Relaxed crystal structures

PbCl2 (P-3m1), relaxed in HSE06+D3:
{"group": "P-3m1", "cell": {"a": 4.352, "c": 5.532}, "sites": [["Pb", "1a", 0, 0, 0], ["Cl", "2d", "1/3", "2/3", 0.2617]]}

Pb2(BF4)ClF2 (Cm), relaxed in HSE06+D3:
{"group": "Cm", "cell": {"a": 6.199, "b": 5.952, "c": 8.983, "beta": 96.06}, "sites": [["Pb", "2a", 0.0316, 0, 0.1337], ["Pb", "2a", 0.4168, 0, 0.8109], ["Cl", "2a", 0.9755, 0, 0.7514], ["F", "4b", 0.2707, 0.2398, 0.0051], ["F", "4b", 0.4013, 0.1885, 0.3176], ["B", "2a", 0.4501, 0, 0.4117], ["F", "2a", 0.3099, 0, 0.5237], ["F", "2a", 0.6596, 0, 0.4714]]}

Pb2SnClF5 (P4mm), relaxed in HSE06+D3:
{"group": "P4mm", "cell": {"a": 4.144, "c": 8.992}, "sites": [["Pb", "1a", 0, 0, 0.153], ["Pb", "1b", 0.5, 0.5, 0.8361], ["Sn", "1b", 0.5, 0.5, 0.4508], ["Cl", "1a", 0, 0, 0.7126], ["F", "2c", 0.5, 0, -0.0052], ["F", "1b", 0.5, 0.5, 0.2148], ["F", "2c", 0.5, 0, 0.3716]]}

Pb3Br2F4 (P-3m1), relaxed in HSE06+D3:
{"group": "P-3m1", "cell": {"a": 4.214, "c": 13.279}, "sites": [["Pb", "1a", 0, 0, 0], ["Pb", "2d", "1/3", "2/3", 0.2563], ["F", "2d", "1/3", "2/3", 0.0624], ["F", "2c", 0, 0, 0.192], ["Br", "2d", "1/3", "2/3", 0.6116]]}

Pb2GeClF5 (Cm), relaxed in HSE06+D3:
{"group": "Cm", "cell": {"a": 5.918, "b": 5.919, "c": 8.644, "beta": 92.6}, "sites": [["Pb", "2a", 0, 0, 0.162], ["Pb", "2a", 0.4557, 0, 0.8315], ["Ge", "2a", 0.5051, 0, 0.446], ["Cl", "2a", -0.058, 0, 0.7147], ["F", "4b", 0.2055, 0.2519, -0.0001], ["F", "2a", 0.4218, 0, 0.2311], ["F", "4b", 0.705, 0.2226, 0.3836]]}

Pb2(BF4)F3 (Cm), relaxed in r2SCAN+rVV10:
{"group": "Cm", "cell": {"a": 6.753, "b": 5.619, "c": 7.83, "beta": 100.68}, "sites": [["Pb", "2a", 0.045, 0, 0.183], ["Pb", "2a", 0.3307, 0, 0.8296], ["F", "2a", 0.3706, 0, 0.149], ["F", "4b", 0.0935, 0.2499, -0.0476], ["F", "4b", 0.7418, 0.2037, 0.4081], ["B", "2a", 0.7367, 0, 0.5121], ["F", "2a", -0.0931, 0, 0.6446], ["F", "2a", 0.5652, 0, 0.5853]]}

Pb2(BF4)F3 (Cm), relaxed in HSE06+D3:
{"group": "Cm", "cell": {"a": 6.875, "b": 5.768, "c": 7.864, "beta": 99.97}, "sites": [["Pb", "2a", 0.045, 0, 0.183], ["Pb", "2a", 0.3311, 0, 0.8344], ["F", "2a", 0.3587, 0, 0.1431], ["F", "4b", 0.0797, 0.2442, -0.0496], ["F", "4b", 0.7302, 0.1976, 0.403], ["B", "2a", 0.7261, 0, 0.507], ["F", "2a", -0.1078, 0, 0.6357], ["F", "2a", 0.5578, 0, 0.581]]}

PbF2 (Fm-3m), relaxed in HSE06+D3:
{"group": "Fm-3m", "cell": {"a": 5.905}, "sites": [["Pb", "4a", 0, 0, 0], ["F", "8c", 0.25, 0.25, 0.25]]}
